Relaxed structures from a DFT study of these cases:
- a single Mo adatom on TiN(111), with a full layer of O in the places of the next N
- a 2-atom Mo cluster on TiN(111), with a full layer of O in the places of the next N
- a 3-atom Mo cluster on TiN(111), with a full layer of O in the places of the next N
- a 4-atom Mo cluster on TiN(111), with a full layer of O in the places of the next N
- a 5-atom Mo cluster on TiN(111), with a full layer of O in the places of the next N
- a 6-atom Mo cluster on TiN(111), with a full layer of O in the places of the next N

They can include metastable forms and reference structures, such as a clean host or a free molecule. Learned potentials proposed many of the starting structures, and made any amorphous part.

A slab (Mo3N36O24Ti48), relaxed in RPBE with the first 48 atoms held:
111
Lattice="10.3475 0 0 -5.1737 8.9612 0 0 0 27.7" pbc="T T F"
O 1.725 0 2
O 6.898 0 2
O -0.862 1.494 2
O 4.311 1.494 2
O 1.725 2.987 2
O 6.898 2.987 2
O -0.862 4.481 2
O 4.311 4.481 2
O -3.449 5.974 2
O 1.725 5.974 2
O -0.862 7.468 2
O 4.311 7.468 2
Ti 3.449 0 2.95
Ti 8.623 0 2.95
Ti 0.862 1.494 2.95
Ti 6.036 1.494 2.95
Ti -1.725 2.987 2.95
Ti 3.449 2.987 2.95
Ti 0.862 4.481 2.95
Ti 6.036 4.481 2.95
Ti -1.725 5.974 2.95
Ti 3.449 5.974 2.95
Ti -4.312 7.468 2.95
Ti 0.862 7.468 2.95
N 0 0 4.17
N 5.174 0 4.17
N 2.587 1.494 4.17
N 7.761 1.494 4.17
N 0 2.987 4.17
N 5.174 2.987 4.17
N -2.587 4.481 4.17
N 2.587 4.481 4.17
N 0 5.974 4.17
N 5.174 5.974 4.17
N -2.587 7.468 4.17
N 2.587 7.468 4.17
Ti 1.725 0 5.389
Ti 6.898 0 5.389
Ti -0.862 1.494 5.389
Ti 4.311 1.494 5.389
Ti 1.725 2.987 5.389
Ti 6.898 2.987 5.389
Ti -0.862 4.481 5.389
Ti 4.311 4.481 5.389
Ti -3.449 5.974 5.389
Ti 1.725 5.974 5.389
Ti -0.862 7.468 5.389
Ti 4.311 7.468 5.389
N 3.452 0 6.64
N 8.621 0.005 6.644
N 0.858 1.496 6.642
N 6.038 1.494 6.645
N -1.726 2.991 6.642
N 3.448 2.984 6.642
N 0.865 4.481 6.645
N 6.032 4.478 6.642
N -1.721 5.975 6.64
N 3.447 5.97 6.645
N 0.868 7.468 6.644
N 6.032 7.468 6.636
Ti 2.581 1.488 7.873
Ti 7.765 1.502 7.893
Ti -0.007 2.989 7.889
Ti 5.167 2.985 7.889
Ti 2.592 4.472 7.893
Ti 7.755 4.487 7.874
Ti -0.002 5.979 7.879
Ti 5.174 5.979 7.877
Ti -2.593 7.468 7.866
Ti 2.602 7.468 7.886
Ti -0.002 8.957 7.879
Ti 5.174 8.956 7.877
N 1.728 0.005 9.112
N 6.9 0 9.145
N 4.313 1.496 9.14
N 9.476 1.499 9.139
N 1.731 2.997 9.138
N 6.904 2.977 9.138
N -0.861 4.479 9.14
N 4.303 4.476 9.14
N -3.446 5.97 9.112
N 1.726 5.974 9.145
N -0.854 7.468 9.126
N 4.299 7.468 9.13
Ti 3.467 0.009 10.328
Ti 0.857 1.53 10.321
Ti 6.031 4.445 10.322
Ti -1.707 5.965 10.33
Ti 6.028 7.468 10.263
Ti 8.624 0.012 10.382
Ti 6.041 1.491 10.415
Ti -1.733 3.008 10.416
Ti 3.44 2.967 10.416
Ti 0.867 4.484 10.415
Ti 3.45 5.963 10.383
Ti 0.884 7.468 10.42
O 2.557 1.435 11.431
O 7.76 1.504 11.379
O -0.004 2.997 11.374
O 5.17 2.977 11.375
O -2.615 4.536 11.428
O 2.586 4.47 11.38
O 0 5.983 11.366
O -2.593 7.47 11.441
O 2.6 7.468 11.37
O 0 8.953 11.365
O 0.031 0.029 11.465
O 5.204 5.947 11.467
Mo -3.85 8.584 13.149
Mo 6.478 6.359 13.168
Mo 5.555 7.487 14.85

A slab (Mo3N36O24Ti48), relaxed in PBEsol with the first 48 atoms held:
111
Lattice="10.3475 0 0 -5.1737 8.9612 0 0 0 27.7" pbc="T T F"
O 1.725 0 2
O 6.898 0 2
O -0.862 1.494 2
O 4.311 1.494 2
O 1.725 2.987 2
O 6.898 2.987 2
O -0.862 4.481 2
O 4.311 4.481 2
O -3.449 5.974 2
O 1.725 5.974 2
O -0.862 7.468 2
O 4.311 7.468 2
Ti 3.449 0 2.95
Ti 8.623 0 2.95
Ti 0.862 1.494 2.95
Ti 6.036 1.494 2.95
Ti -1.725 2.987 2.95
Ti 3.449 2.987 2.95
Ti 0.862 4.481 2.95
Ti 6.036 4.481 2.95
Ti -1.725 5.974 2.95
Ti 3.449 5.974 2.95
Ti -4.312 7.468 2.95
Ti 0.862 7.468 2.95
N 0 0 4.17
N 5.174 0 4.17
N 2.587 1.494 4.17
N 7.761 1.494 4.17
N 0 2.987 4.17
N 5.174 2.987 4.17
N -2.587 4.481 4.17
N 2.587 4.481 4.17
N 0 5.974 4.17
N 5.174 5.974 4.17
N -2.587 7.468 4.17
N 2.587 7.468 4.17
Ti 1.725 0 5.389
Ti 6.898 0 5.389
Ti -0.862 1.494 5.389
Ti 4.311 1.494 5.389
Ti 1.725 2.987 5.389
Ti 6.898 2.987 5.389
Ti -0.862 4.481 5.389
Ti 4.311 4.481 5.389
Ti -3.449 5.974 5.389
Ti 1.725 5.974 5.389
Ti -0.862 7.468 5.389
Ti 4.311 7.468 5.389
N 3.451 0 6.592
N 8.621 0.006 6.599
N 0.858 1.496 6.597
N 6.039 1.496 6.596
N -1.725 2.991 6.596
N 3.448 2.984 6.596
N 0.866 4.48 6.596
N 6.03 4.478 6.598
N -1.723 5.975 6.592
N 3.448 5.968 6.6
N 0.867 7.468 6.596
N 6.031 7.467 6.597
Ti 5.173 0.001 7.796
Ti 2.579 1.486 7.799
Ti 7.762 1.504 7.814
Ti -0.005 2.993 7.816
Ti 5.167 2.983 7.818
Ti 2.59 4.47 7.818
Ti 7.753 4.488 7.796
Ti 0 5.975 7.795
Ti 5.17 5.975 7.804
Ti -2.592 7.468 7.792
Ti 2.598 7.467 7.795
Ti 5.171 8.959 7.804
N 6.902 0.001 9.032
N 4.315 1.496 9.029
N 9.473 1.502 9.028
N 1.73 2.999 9.028
N 6.903 2.978 9.03
N -0.859 4.479 9.028
N 4.301 4.473 9.034
N 1.729 5.973 9.033
N 6.895 5.976 9.012
N -0.849 7.467 9.01
N 4.305 7.467 9.028
N -3.452 8.959 9.011
Ti 3.483 0.021 10.175
Ti 8.622 0.015 10.248
Ti 0.852 1.544 10.182
Ti 6.027 4.434 10.194
Ti -1.692 5.949 10.18
Ti -4.313 7.47 10.17
Ti 6.038 1.494 10.28
Ti 3.435 2.969 10.266
Ti 8.609 3.005 10.267
Ti 0.868 4.479 10.279
Ti 3.45 5.96 10.252
Ti 0.885 7.467 10.271
O 7.754 1.505 11.207
O -0.007 3.001 11.205
O 5.168 2.973 11.208
O 2.581 4.471 11.21
O 0.007 5.982 11.189
O 2.599 7.469 11.196
O 0.007 8.953 11.19
O -0.016 0.063 11.295
O 2.54 1.398 11.296
O -2.624 4.561 11.277
O 5.171 5.923 11.306
O -2.512 7.465 11.268
Mo -3.743 8.621 12.732
Mo 6.571 6.373 12.8
Mo 5.733 7.529 14.474

A slab (Mo4N36O24Ti48, net moment 0.9 μB), relaxed in r2SCAN+rVV10 with the first 48 atoms held:
112
Lattice="10.3475 0 0 -5.1737 8.9612 0 0 0 27.7" pbc="T T F"
O 1.725 0 2
O 6.898 0 2
O -0.862 1.494 2
O 4.311 1.494 2
O 1.725 2.987 2
O 6.898 2.987 2
O -0.862 4.481 2
O 4.311 4.481 2
O -3.449 5.974 2
O 1.725 5.974 2
O -0.862 7.468 2
O 4.311 7.468 2
Ti 3.449 0 2.95
Ti 8.623 0 2.95
Ti 0.862 1.494 2.95
Ti 6.036 1.494 2.95
Ti -1.725 2.987 2.95
Ti 3.449 2.987 2.95
Ti 0.862 4.481 2.95
Ti 6.036 4.481 2.95
Ti -1.725 5.974 2.95
Ti 3.449 5.974 2.95
Ti -4.312 7.468 2.95
Ti 0.862 7.468 2.95
N 0 0 4.17
N 5.174 0 4.17
N 2.587 1.494 4.17
N 7.761 1.494 4.17
N 0 2.987 4.17
N 5.174 2.987 4.17
N -2.587 4.481 4.17
N 2.587 4.481 4.17
N 0 5.974 4.17
N 5.174 5.974 4.17
N -2.587 7.468 4.17
N 2.587 7.468 4.17
Ti 1.725 0 5.389
Ti 6.898 0 5.389
Ti -0.862 1.494 5.389
Ti 4.311 1.494 5.389
Ti 1.725 2.987 5.389
Ti 6.898 2.987 5.389
Ti -0.862 4.481 5.389
Ti 4.311 4.481 5.389
Ti -3.449 5.974 5.389
Ti 1.725 5.974 5.389
Ti -0.862 7.468 5.389
Ti 4.311 7.468 5.389
N 3.45 0.001 6.612
N 0.872 1.494 6.612
N 6.032 1.486 6.613
N -1.724 2.987 6.612
N 3.456 2.988 6.615
N 0.872 4.481 6.614
N 6.032 4.489 6.612
N -1.729 5.983 6.614
N 3.449 5.976 6.612
N -4.314 7.474 6.615
N 0.86 7.463 6.618
N 3.445 8.954 6.613
Ti -0.011 0.02 7.832
Ti 2.601 1.497 7.847
Ti 7.76 1.493 7.823
Ti 0.003 2.989 7.822
Ti 5.197 2.987 7.832
Ti -2.587 4.484 7.822
Ti 2.602 4.48 7.849
Ti -0.01 5.958 7.83
Ti 5.169 5.988 7.847
Ti -2.596 7.481 7.849
Ti 2.578 7.459 7.85
Ti -0.003 8.95 7.85
N -0.855 1.483 9.04
N 6.885 2.988 9.04
N -0.855 4.493 9.04
N 4.31 1.493 9.077
N 1.74 2.989 9.063
N 4.306 4.485 9.075
N -3.455 5.989 9.062
N 1.728 5.978 9.076
N -0.861 7.473 9.076
N 4.312 7.465 9.077
N 1.717 8.948 9.064
N -3.443 8.959 9.075
Ti -1.725 2.986 10.115
Ti 0.911 1.478 10.236
Ti 6.006 1.468 10.248
Ti 0.91 4.503 10.243
Ti 5.998 4.515 10.235
Ti -1.73 6.028 10.242
Ti 3.441 8.921 10.247
Ti 3.474 2.991 10.315
Ti -4.321 7.491 10.314
Ti 0.856 7.458 10.313
Ti 3.452 0.005 10.353
Ti 3.452 5.979 10.353
O 2.594 1.496 11.262
O 7.75 1.473 11.334
O 0.023 2.984 11.327
O 2.593 4.479 11.264
O 7.748 4.499 11.325
O 5.172 5.981 11.262
O -2.591 7.472 11.264
O 2.581 7.461 11.267
O -0.003 8.953 11.267
O -0.06 0.11 11.354
O 5.299 2.991 11.356
O -0.072 5.85 11.367
Mo -1 1.827 12.916
Mo 7.244 3.044 12.927
Mo -1.036 4.191 12.939
Mo 8.612 2.987 14.863

A slab (Mo4N36O24Ti48, net moment 0.9 μB), relaxed in r2SCAN+rVV10 with the first 48 atoms held:
112
Lattice="10.3475 0 0 -5.1737 8.9612 0 0 0 27.7" pbc="T T F"
O 1.725 0 2
O 6.898 0 2
O -0.862 1.494 2
O 4.311 1.494 2
O 1.725 2.987 2
O 6.898 2.987 2
O -0.862 4.481 2
O 4.311 4.481 2
O -3.449 5.974 2
O 1.725 5.974 2
O -0.862 7.468 2
O 4.311 7.468 2
Ti 3.449 0 2.95
Ti 8.623 0 2.95
Ti 0.862 1.494 2.95
Ti 6.036 1.494 2.95
Ti -1.725 2.987 2.95
Ti 3.449 2.987 2.95
Ti 0.862 4.481 2.95
Ti 6.036 4.481 2.95
Ti -1.725 5.974 2.95
Ti 3.449 5.974 2.95
Ti -4.312 7.468 2.95
Ti 0.862 7.468 2.95
N 0 0 4.17
N 5.174 0 4.17
N 2.587 1.494 4.17
N 7.761 1.494 4.17
N 0 2.987 4.17
N 5.174 2.987 4.17
N -2.587 4.481 4.17
N 2.587 4.481 4.17
N 0 5.974 4.17
N 5.174 5.974 4.17
N -2.587 7.468 4.17
N 2.587 7.468 4.17
Ti 1.725 0 5.389
Ti 6.898 0 5.389
Ti -0.862 1.494 5.389
Ti 4.311 1.494 5.389
Ti 1.725 2.987 5.389
Ti 6.898 2.987 5.389
Ti -0.862 4.481 5.389
Ti 4.311 4.481 5.389
Ti -3.449 5.974 5.389
Ti 1.725 5.974 5.389
Ti -0.862 7.468 5.389
Ti 4.311 7.468 5.389
N 3.447 0.004 6.614
N 0.861 1.492 6.611
N 6.036 1.49 6.612
N 3.451 2.987 6.611
N 8.623 2.984 6.611
N 0.859 4.486 6.609
N 6.041 4.478 6.611
N -1.724 5.981 6.614
N 3.452 5.973 6.611
N -4.308 7.466 6.612
N 0.857 7.471 6.614
N 3.449 8.956 6.611
Ti 5.164 0.001 7.847
Ti 2.582 1.502 7.836
Ti 7.764 1.488 7.823
Ti 0.01 2.994 7.829
Ti 5.178 2.983 7.833
Ti -2.574 4.484 7.829
Ti 2.576 4.476 7.829
Ti 0 5.974 7.84
Ti 5.177 5.969 7.823
Ti -2.583 7.477 7.847
Ti 2.578 7.458 7.829
Ti 5.175 8.956 7.834
N 9.474 1.486 9.049
N 4.324 4.486 9.049
N 6.899 0.004 9.073
N 4.32 1.483 9.065
N 1.727 2.983 9.053
N 6.88 2.987 9.06
N -0.869 4.485 9.057
N 1.724 5.982 9.057
N 6.894 5.976 9.073
N -0.861 7.465 9.077
N 4.321 7.483 9.06
N -3.445 8.949 9.065
Ti 0.846 1.461 10.208
Ti 3.485 2.985 10.208
Ti 8.569 2.99 10.23
Ti 0.863 4.479 10.182
Ti 3.474 6.023 10.23
Ti 6.029 1.491 10.325
Ti 6.042 4.486 10.324
Ti -1.747 5.982 10.28
Ti -4.306 7.473 10.325
Ti 0.867 7.491 10.28
Ti -1.712 8.939 10.28
Ti 3.441 8.959 10.323
O 5.169 0.006 11.276
O 10.34 0.004 11.266
O 7.77 1.494 11.262
O -0.056 2.944 11.285
O 5.174 2.995 11.266
O -2.578 4.47 11.262
O 2.652 4.507 11.284
O 5.169 5.966 11.262
O -2.59 7.474 11.276
O 2.591 7.455 11.262
O 2.56 1.54 11.387
O 0.008 5.959 11.402
Mo 2.259 2.062 13.349
Mo 0.173 2.977 13.307
Mo 2.509 4.326 13.307
Mo 0.388 5.302 13.336

A slab (Mo4N36O24Ti48, net moment 1 μB), relaxed in r2SCAN+rVV10 with the first 48 atoms held:
112
Lattice="10.3475 0 0 -5.1737 8.9612 0 0 0 27.7" pbc="T T F"
O 1.725 0 2
O 6.898 0 2
O -0.862 1.494 2
O 4.311 1.494 2
O 1.725 2.987 2
O 6.898 2.987 2
O -0.862 4.481 2
O 4.311 4.481 2
O -3.449 5.974 2
O 1.725 5.974 2
O -0.862 7.468 2
O 4.311 7.468 2
Ti 3.449 0 2.95
Ti 8.623 0 2.95
Ti 0.862 1.494 2.95
Ti 6.036 1.494 2.95
Ti -1.725 2.987 2.95
Ti 3.449 2.987 2.95
Ti 0.862 4.481 2.95
Ti 6.036 4.481 2.95
Ti -1.725 5.974 2.95
Ti 3.449 5.974 2.95
Ti -4.312 7.468 2.95
Ti 0.862 7.468 2.95
N 0 0 4.17
N 5.174 0 4.17
N 2.587 1.494 4.17
N 7.761 1.494 4.17
N 0 2.987 4.17
N 5.174 2.987 4.17
N -2.587 4.481 4.17
N 2.587 4.481 4.17
N 0 5.974 4.17
N 5.174 5.974 4.17
N -2.587 7.468 4.17
N 2.587 7.468 4.17
Ti 1.725 0 5.389
Ti 6.898 0 5.389
Ti -0.862 1.494 5.389
Ti 4.311 1.494 5.389
Ti 1.725 2.987 5.389
Ti 6.898 2.987 5.389
Ti -0.862 4.481 5.389
Ti 4.311 4.481 5.389
Ti -3.449 5.974 5.389
Ti 1.725 5.974 5.389
Ti -0.862 7.468 5.389
Ti 4.311 7.468 5.389
N 0.867 1.49 6.61
N 6.029 1.493 6.605
N -1.722 2.99 6.603
N 3.446 2.992 6.614
N 0.868 4.485 6.609
N 6.03 4.486 6.612
N -1.723 5.973 6.612
N 3.45 5.978 6.616
N -4.308 7.464 6.616
N 0.861 7.465 6.613
N -1.728 8.952 6.616
N 3.451 8.959 6.607
Ti 5.173 0.005 7.821
Ti 2.598 1.488 7.828
Ti 7.752 1.495 7.803
Ti 0.011 2.989 7.812
Ti 5.176 2.984 7.822
Ti 2.587 4.491 7.841
Ti 7.749 4.479 7.822
Ti -0.001 5.971 7.847
Ti 2.584 7.478 7.832
Ti 5.17 8.957 7.829
Ti 5.168 5.974 7.861
Ti -2.584 7.451 7.85
N -0.841 1.485 9.03
N 6.886 3.002 9.027
N 1.727 8.958 9.048
N 4.29 1.489 9.052
N 1.714 2.988 9.067
N -0.848 4.499 9.05
N 4.304 4.485 9.075
N -3.443 5.977 9.082
N 1.732 5.968 9.076
N -0.872 7.465 9.074
N 4.317 7.459 9.074
N -3.446 8.956 9.079
Ti 6.01 1.499 10.143
Ti -1.691 3.005 10.138
Ti 3.495 8.931 10.226
Ti 0.88 1.496 10.324
Ti 3.414 3.006 10.263
Ti 0.863 4.48 10.332
Ti 6.037 4.515 10.259
Ti -1.736 5.957 10.318
Ti 3.434 5.997 10.321
Ti 0.842 7.429 10.251
Ti -4.307 7.463 10.33
Ti -1.721 8.948 10.315
O -0.003 0.016 11.254
O 2.593 1.493 11.252
O 7.791 1.549 11.254
O -0.02 2.976 11.254
O 5.136 2.969 11.323
O 2.577 4.483 11.271
O 0 5.962 11.268
O 5.169 5.968 11.276
O -2.581 7.457 11.268
O 0.036 8.96 11.335
O 7.772 4.347 11.364
O 2.539 7.573 11.372
Mo 6.737 0.292 12.829
Mo 7.69 2.712 13.042
Mo 5.621 2.772 13.324
Mo 6.254 0.782 14.818

A slab (Mo4N36O24Ti48, net moment 0.8 μB), relaxed in r2SCAN+rVV10 with the first 48 atoms held:
112
Lattice="10.3475 0 0 -5.1737 8.9612 0 0 0 27.7" pbc="T T F"
O 1.725 0 2
O 6.898 0 2
O -0.862 1.494 2
O 4.311 1.494 2
O 1.725 2.987 2
O 6.898 2.987 2
O -0.862 4.481 2
O 4.311 4.481 2
O -3.449 5.974 2
O 1.725 5.974 2
O -0.862 7.468 2
O 4.311 7.468 2
Ti 3.449 0 2.95
Ti 8.623 0 2.95
Ti 0.862 1.494 2.95
Ti 6.036 1.494 2.95
Ti -1.725 2.987 2.95
Ti 3.449 2.987 2.95
Ti 0.862 4.481 2.95
Ti 6.036 4.481 2.95
Ti -1.725 5.974 2.95
Ti 3.449 5.974 2.95
Ti -4.312 7.468 2.95
Ti 0.862 7.468 2.95
N 0 0 4.17
N 5.174 0 4.17
N 2.587 1.494 4.17
N 7.761 1.494 4.17
N 0 2.987 4.17
N 5.174 2.987 4.17
N -2.587 4.481 4.17
N 2.587 4.481 4.17
N 0 5.974 4.17
N 5.174 5.974 4.17
N -2.587 7.468 4.17
N 2.587 7.468 4.17
Ti 1.725 0 5.389
Ti 6.898 0 5.389
Ti -0.862 1.494 5.389
Ti 4.311 1.494 5.389
Ti 1.725 2.987 5.389
Ti 6.898 2.987 5.389
Ti -0.862 4.481 5.389
Ti 4.311 4.481 5.389
Ti -3.449 5.974 5.389
Ti 1.725 5.974 5.389
Ti -0.862 7.468 5.389
Ti 4.311 7.468 5.389
N 8.62 0.004 6.615
N 0.857 1.492 6.614
N 6.036 1.49 6.607
N -1.716 2.988 6.613
N 3.445 2.984 6.608
N 0.867 4.48 6.616
N 6.041 4.485 6.606
N -1.714 5.974 6.613
N 3.446 5.981 6.613
N -4.316 7.474 6.612
N 0.865 7.465 6.612
N -1.727 8.957 6.609
Ti 2.58 1.487 7.829
Ti 7.759 1.508 7.83
Ti 5.179 2.997 7.812
Ti -2.582 4.479 7.819
Ti 2.602 4.483 7.83
Ti 0.012 5.971 7.843
Ti 5.174 5.971 7.816
Ti -2.594 7.455 7.824
Ti -0.003 8.956 7.827
Ti 5.165 8.958 7.843
Ti 0.01 2.992 7.858
Ti 2.589 7.477 7.858
N 4.298 1.474 9.038
N 6.914 2.979 9.036
N 4.299 4.485 9.036
N -3.443 5.988 9.042
N 1.725 0.005 9.073
N 9.481 1.494 9.086
N 1.709 2.986 9.067
N -0.85 4.482 9.072
N 1.727 5.974 9.082
N -0.854 7.478 9.07
N 4.31 7.48 9.071
N 1.731 8.951 9.067
Ti 6.038 4.474 10.118
Ti 6.033 1.444 10.189
Ti 3.402 2.947 10.19
Ti -1.681 5.989 10.25
Ti 8.609 0.03 10.327
Ti 0.853 1.498 10.339
Ti -1.714 2.994 10.292
Ti 0.878 4.483 10.317
Ti 3.434 6 10.255
Ti -4.325 7.508 10.257
Ti 0.87 7.469 10.338
Ti -1.738 8.935 10.332
O 5.167 0.012 11.261
O 10.341 0.006 11.264
O 2.59 1.485 11.251
O 0.005 2.992 11.267
O 5.144 2.957 11.257
O -2.57 4.53 11.331
O 0.012 5.979 11.266
O -2.614 7.418 11.293
O 2.59 7.475 11.268
O 7.674 1.573 11.357
O 2.721 4.462 11.383
O 5.22 5.97 11.377
Mo 4.447 4.262 12.91
Mo 6.578 5.255 12.899
Mo 6.238 2.76 13.207
Mo 5.731 4.076 14.943

A slab (Mo4N36O24Ti48, net moment 0.6 μB), relaxed in RPBE with the first 48 atoms held:
112
Lattice="10.3475 0 0 -5.1737 8.9612 0 0 0 27.7" pbc="T T F"
O 1.725 0 2
O 6.898 0 2
O -0.862 1.494 2
O 4.311 1.494 2
O 1.725 2.987 2
O 6.898 2.987 2
O -0.862 4.481 2
O 4.311 4.481 2
O -3.449 5.974 2
O 1.725 5.974 2
O -0.862 7.468 2
O 4.311 7.468 2
Ti 3.449 0 2.95
Ti 8.623 0 2.95
Ti 0.862 1.494 2.95
Ti 6.036 1.494 2.95
Ti -1.725 2.987 2.95
Ti 3.449 2.987 2.95
Ti 0.862 4.481 2.95
Ti 6.036 4.481 2.95
Ti -1.725 5.974 2.95
Ti 3.449 5.974 2.95
Ti -4.312 7.468 2.95
Ti 0.862 7.468 2.95
N 0 0 4.17
N 5.174 0 4.17
N 2.587 1.494 4.17
N 7.761 1.494 4.17
N 0 2.987 4.17
N 5.174 2.987 4.17
N -2.587 4.481 4.17
N 2.587 4.481 4.17
N 0 5.974 4.17
N 5.174 5.974 4.17
N -2.587 7.468 4.17
N 2.587 7.468 4.17
Ti 1.725 0 5.389
Ti 6.898 0 5.389
Ti -0.862 1.494 5.389
Ti 4.311 1.494 5.389
Ti 1.725 2.987 5.389
Ti 6.898 2.987 5.389
Ti -0.862 4.481 5.389
Ti 4.311 4.481 5.389
Ti -3.449 5.974 5.389
Ti 1.725 5.974 5.389
Ti -0.862 7.468 5.389
Ti 4.311 7.468 5.389
N 3.447 0.003 6.647
N 0.863 1.493 6.643
N 6.035 1.489 6.646
N -1.724 2.984 6.642
N 3.449 2.986 6.644
N 0.859 4.487 6.641
N 6.04 4.478 6.643
N -1.724 5.981 6.645
N 3.451 5.972 6.642
N -4.307 7.467 6.646
N 0.856 7.471 6.645
N 3.45 8.956 6.643
Ti 2.582 1.502 7.893
Ti 7.764 1.489 7.873
Ti 0.01 2.991 7.88
Ti 5.175 2.984 7.886
Ti -2.573 4.485 7.881
Ti 2.579 4.474 7.88
Ti -0.002 5.977 7.891
Ti 5.176 5.969 7.873
Ti -2.579 7.475 7.903
Ti 2.577 7.458 7.881
Ti -5.171 8.958 7.886
Ti -0.01 8.958 7.903
N 6.898 0.002 9.145
N 4.317 1.486 9.143
N 9.478 1.485 9.122
N 1.726 2.984 9.128
N 6.883 2.985 9.129
N -0.871 4.487 9.126
N 4.322 4.482 9.122
N -3.45 5.975 9.145
N 1.724 5.985 9.126
N 4.321 7.48 9.129
N -3.445 8.953 9.143
N -0.862 7.468 9.157
Ti 0.853 1.468 10.323
Ti 3.476 2.983 10.323
Ti 8.572 2.99 10.316
Ti 0.858 4.489 10.259
Ti 3.472 6.02 10.317
Ti 6.028 1.49 10.412
Ti 6.042 4.487 10.412
Ti -1.742 5.982 10.381
Ti -4.304 7.473 10.412
Ti 0.864 7.487 10.381
Ti -1.714 8.943 10.382
Ti 3.441 8.959 10.411
O 5.173 0.005 11.403
O 7.769 1.494 11.383
O -0.049 2.963 11.413
O 5.181 2.995 11.384
O 2.632 4.511 11.413
O 7.762 4.466 11.379
O 5.169 5.967 11.383
O -2.59 7.471 11.402
O 2.598 7.459 11.379
O 5.163 8.96 11.384
O 2.553 1.552 11.543
O 0.03 5.923 11.556
Mo 0.127 3.064 13.461
Mo 2.457 4.41 13.46
Mo 2.211 2.146 13.554
Mo 0.372 5.33 13.561

A slab (Mo4N36O24Ti48, net moment 0.4 μB), relaxed in PBEsol with the first 48 atoms held:
112
Lattice="10.3475 0 0 -5.1737 8.9612 0 0 0 27.7" pbc="T T F"
O 1.725 0 2
O 6.898 0 2
O -0.862 1.494 2
O 4.311 1.494 2
O 1.725 2.987 2
O 6.898 2.987 2
O -0.862 4.481 2
O 4.311 4.481 2
O -3.449 5.974 2
O 1.725 5.974 2
O -0.862 7.468 2
O 4.311 7.468 2
Ti 3.449 0 2.95
Ti 8.623 0 2.95
Ti 0.862 1.494 2.95
Ti 6.036 1.494 2.95
Ti -1.725 2.987 2.95
Ti 3.449 2.987 2.95
Ti 0.862 4.481 2.95
Ti 6.036 4.481 2.95
Ti -1.725 5.974 2.95
Ti 3.449 5.974 2.95
Ti -4.312 7.468 2.95
Ti 0.862 7.468 2.95
N 0 0 4.17
N 5.174 0 4.17
N 2.587 1.494 4.17
N 7.761 1.494 4.17
N 0 2.987 4.17
N 5.174 2.987 4.17
N -2.587 4.481 4.17
N 2.587 4.481 4.17
N 0 5.974 4.17
N 5.174 5.974 4.17
N -2.587 7.468 4.17
N 2.587 7.468 4.17
Ti 1.725 0 5.389
Ti 6.898 0 5.389
Ti -0.862 1.494 5.389
Ti 4.311 1.494 5.389
Ti 1.725 2.987 5.389
Ti 6.898 2.987 5.389
Ti -0.862 4.481 5.389
Ti 4.311 4.481 5.389
Ti -3.449 5.974 5.389
Ti 1.725 5.974 5.389
Ti -0.862 7.468 5.389
Ti 4.311 7.468 5.389
N 3.447 0.003 6.601
N 0.864 1.493 6.598
N 6.034 1.488 6.599
N 3.449 2.986 6.598
N 8.623 2.985 6.595
N 0.859 4.487 6.596
N 6.04 4.478 6.597
N -1.724 5.981 6.599
N 3.451 5.973 6.596
N -4.306 7.467 6.599
N 0.856 7.47 6.599
N 3.45 8.957 6.597
Ti 2.583 1.501 7.821
Ti 7.763 1.488 7.795
Ti 0.007 2.99 7.803
Ti 5.176 2.983 7.809
Ti -2.574 4.486 7.803
Ti 2.58 4.476 7.803
Ti -0.003 5.978 7.818
Ti 5.177 5.97 7.795
Ti -2.58 7.474 7.825
Ti 2.576 7.459 7.803
Ti -5.171 8.957 7.809
Ti -0.009 8.958 7.825
N 6.898 0.002 9.037
N 4.317 1.485 9.036
N 9.478 1.485 9.014
N 1.727 2.983 9.023
N 6.879 2.985 9.019
N -0.872 4.487 9.018
N 4.323 4.482 9.014
N -3.45 5.976 9.037
N 1.724 5.986 9.018
N -0.862 7.467 9.05
N 4.323 7.483 9.019
N -3.445 8.952 9.036
Ti 0.858 4.489 10.117
Ti 0.85 1.461 10.194
Ti 3.484 2.981 10.194
Ti 8.56 2.992 10.178
Ti -1.744 5.981 10.246
Ti 3.477 6.031 10.178
Ti 0.866 7.489 10.246
Ti -1.712 8.939 10.244
Ti 8.614 0 10.272
Ti 6.027 1.49 10.273
Ti 6.04 4.488 10.273
Ti -4.304 7.474 10.273
O 5.174 0.004 11.233
O 7.77 1.496 11.212
O -0.057 2.962 11.221
O 5.183 2.996 11.217
O 2.638 4.518 11.221
O 7.761 4.465 11.212
O 5.167 5.968 11.212
O -2.59 7.47 11.233
O 2.6 7.46 11.212
O 5.162 8.958 11.217
O 2.556 1.547 11.365
O 0.03 5.923 11.378
Mo 0.141 3.072 13.215
Mo 2.442 4.401 13.215
Mo 2.204 2.156 13.302
Mo 0.38 5.315 13.319
